Relaxed point defects in Ca3In2P4 (Pnnm)

Each is one defect in a periodic cell, named by the atoms that it adds and removes. Nearby atoms may have rearranged, and its site needn't be the most stable one. Unless it was free, the lattice is the bulk crystal's, which may come from another functional.

Na in place of one Ca atom (Ca23In16NaP32, charge +1), relaxed in r2SCAN:
72
Lattice="-6.5208 0 8.3769 -6.5208 0 -8.3769 0 -15.8041 0" pbc="T T T"
Ca -5.056 -10.962 -6.28
Ca -7.975 -4.825 -6.271
P -4.96 -1.106 -6.28
P -8.071 -14.723 -6.147
P -4.937 -13.14 -4.207
Ca -8.336 -12.597 -4.172
In -7.396 -9.256 -4.2
P -4.859 -8.995 -4.185
P -8.16 -6.787 -4.198
In -5.613 -6.517 -4.189
Ca -4.71 -3.13 -4.206
P -8.03 -2.648 -4.092
Ca -6.471 -0.054 -4.116
In -2.302 -1.413 -2.162
In -4.067 -14.427 -2.124
Ca -5.064 -10.993 -2.078
P -8.226 -10.556 -2.14
P -1.712 -10.599 -2.11
Ca -9.761 -7.915 -2.103
Ca -3.251 -7.903 -2.097
P -11.328 -5.201 -2.096
P -4.78 -5.21 -2.097
Ca -7.97 -4.851 -2.087
P -4.829 -1.136 -2.125
In -10.856 -14.393 -1.957
In -8.949 -1.465 -1.938
P -8.399 -14.788 -1.163
P -4.795 -13.132 -0.002
P -11.816 -13.049 -0.002
Ca -1.763 -12.716 -0.002
Na -8.493 -12.282 -0.002
In -7.397 -9.294 -0.003
In -0.892 -9.298 -0.002
P -11.389 -9 -0.002
P -4.854 -9.006 -0.002
P -8.154 -6.828 -0.002
P -1.635 -6.81 -0.002
In -12.136 -6.527 -0.002
In -5.615 -6.526 -0.002
Ca -4.651 -3.166 -0.002
Ca -11.368 -3.136 -0.002
P -8.02 -2.828 -0.002
P -1.539 -2.701 -0.001
Ca -6.173 -0.059 -0.001
Ca -0.102 -0.043 -0.002
P -8.398 -14.787 1.162
In -8.949 -1.466 1.935
In -10.856 -14.394 1.954
In -4.066 -14.428 2.12
Ca -5.065 -10.994 2.074
P -8.226 -10.557 2.134
P -1.712 -10.599 2.105
Ca -9.762 -7.914 2.099
Ca -3.25 -7.903 2.092
P -11.327 -5.2 2.093
P -4.78 -5.21 2.093
Ca -7.969 -4.851 2.083
P -4.829 -1.136 2.122
In -2.301 -1.414 2.159
P -8.031 -2.647 4.089
Ca -6.471 -0.054 4.112
P -4.935 -13.14 4.203
Ca -8.335 -12.598 4.167
In -7.397 -9.256 4.194
P -4.859 -8.995 4.18
P -8.16 -6.787 4.194
In -5.613 -6.516 4.185
Ca -4.708 -3.13 4.202
P -8.072 -14.724 6.142
Ca -5.059 -10.962 6.275
Ca -7.976 -4.825 6.268
P -4.96 -1.106 6.276

Na in place of one Ca atom (Ca47In32NaP64, charge -1), relaxed in r2SCAN:
144
Lattice="-13.0416 0 8.3769 -13.0416 0 -8.3769 0 -15.8041 0" pbc="T T T"
P -14.669 -14.73 -6.275
In -10.664 -14.389 -6.334
Ca -11.501 -10.999 -6.296
P -14.771 -10.615 -6.282
Ca -9.771 -7.909 -6.278
P -11.326 -5.192 -6.284
Ca -14.54 -4.822 -6.286
In -15.415 -1.405 -6.279
P -11.423 -1.088 -6.288
Ca -19.57 -15.797 -4.176
P -18.015 -13.09 -4.191
P -11.499 -13.097 -4.198
Ca -14.793 -12.722 -4.19
Ca -8.293 -12.722 -4.218
In -13.937 -9.306 -4.19
In -7.429 -9.294 -4.194
P -17.922 -8.987 -4.187
P -11.398 -8.987 -4.188
P -14.69 -6.819 -4.187
P -8.168 -6.8 -4.182
In -18.668 -6.504 -4.191
In -12.147 -6.506 -4.19
Ca -17.812 -3.082 -4.181
Ca -11.271 -3.084 -4.198
P -14.585 -2.721 -4.19
P -8.059 -2.722 -4.185
Ca -13.027 0 -4.202
P -21.185 -14.726 -2.105
P -14.633 -14.727 -2.1
P -8.134 -14.715 -2.094
In -17.174 -14.403 -2.1
In -10.675 -14.402 -2.103
In -4.163 -14.409 -2.097
Ca -18.117 -11.001 -2.08
Ca -11.54 -10.991 -2.1
Ca -5.032 -10.983 -2.098
P -21.297 -10.594 -2.118
P -14.759 -10.614 -2.097
P -8.243 -10.614 -2.093
Ca -16.31 -7.917 -2.092
Ca -9.78 -7.902 -2.096
Ca -3.261 -7.907 -2.096
P -17.847 -5.194 -2.093
P -11.327 -5.191 -2.093
P -4.796 -5.19 -2.092
Ca -21.066 -4.814 -2.09
Ca -14.551 -4.822 -2.093
Ca -8.016 -4.815 -2.095
In -21.916 -1.386 -2.096
In -15.404 -1.399 -2.097
In -8.877 -1.397 -2.099
P -17.945 -1.076 -2.088
P -11.419 -1.088 -2.099
P -4.916 -1.09 -2.097
Ca -19.578 -15.711 0
P -24.677 -13.113 0
P -17.909 -13.087 0
P -11.498 -13.093 0
P -4.979 -13.09 0
Na -21.325 -12.708 0
Ca -14.81 -12.724 0
Ca -8.287 -12.721 0
Ca -1.742 -12.734 0
In -20.49 -9.336 -0.001
In -13.935 -9.31 0.001
In -7.421 -9.306 0.001
In -0.893 -9.313 0
P -24.438 -8.985 0.001
P -17.934 -8.995 0
P -11.392 -8.99 0
P -4.877 -8.987 0.001
P -21.213 -6.818 -0.001
P -14.689 -6.825 -0.001
P -8.166 -6.816 -0.001
P -1.643 -6.824 -0.001
In -25.184 -6.506 -0.001
In -18.679 -6.514 -0.001
In -12.147 -6.508 -0.001
In -5.624 -6.504 0
Ca -24.307 -3.077 0
Ca -17.841 -3.068 0
Ca -11.275 -3.085 0
Ca -4.762 -3.084 0
P -21.1 -2.716 0
P -14.58 -2.711 0
P -8.063 -2.713 0
P -1.553 -2.72 0
Ca -13.031 -0.002 0
Ca -6.526 0.001 0
Ca -0.006 -0.003 0
P -21.185 -14.726 2.106
P -14.633 -14.728 2.101
P -8.133 -14.715 2.095
In -17.174 -14.403 2.099
In -10.675 -14.402 2.103
In -4.163 -14.409 2.096
Ca -18.12 -11.001 2.081
Ca -11.539 -10.991 2.102
Ca -5.032 -10.983 2.1
P -21.296 -10.594 2.117
P -14.758 -10.614 2.097
P -8.243 -10.614 2.093
Ca -16.31 -7.919 2.092
Ca -9.78 -7.902 2.095
Ca -3.261 -7.907 2.096
P -17.847 -5.194 2.092
P -11.327 -5.191 2.093
P -4.796 -5.19 2.092
Ca -21.067 -4.814 2.087
Ca -14.552 -4.822 2.091
Ca -8.016 -4.815 2.093
In -21.915 -1.386 2.096
In -15.404 -1.399 2.098
In -8.877 -1.397 2.099
P -17.945 -1.076 2.087
P -11.419 -1.088 2.097
P -4.916 -1.09 2.095
Ca -19.571 -15.797 4.176
P -18.016 -13.09 4.191
P -11.5 -13.097 4.198
Ca -14.793 -12.722 4.189
Ca -8.293 -12.722 4.217
In -13.937 -9.305 4.191
In -7.429 -9.294 4.195
P -17.922 -8.987 4.188
P -11.398 -8.987 4.188
P -14.69 -6.819 4.185
P -8.168 -6.8 4.18
In -18.668 -6.504 4.19
In -12.148 -6.506 4.189
Ca -17.812 -3.082 4.182
Ca -11.271 -3.083 4.198
P -14.585 -2.721 4.19
P -8.059 -2.722 4.185
Ca -13.027 0 4.201
P -14.669 -14.73 6.276
In -10.664 -14.389 6.332
Ca -11.502 -10.999 6.298
P -14.77 -10.615 6.281
Ca -9.771 -7.909 6.277
P -11.326 -5.191 6.283
Ca -14.541 -4.823 6.283
In -15.415 -1.405 6.279
P -11.423 -1.088 6.287
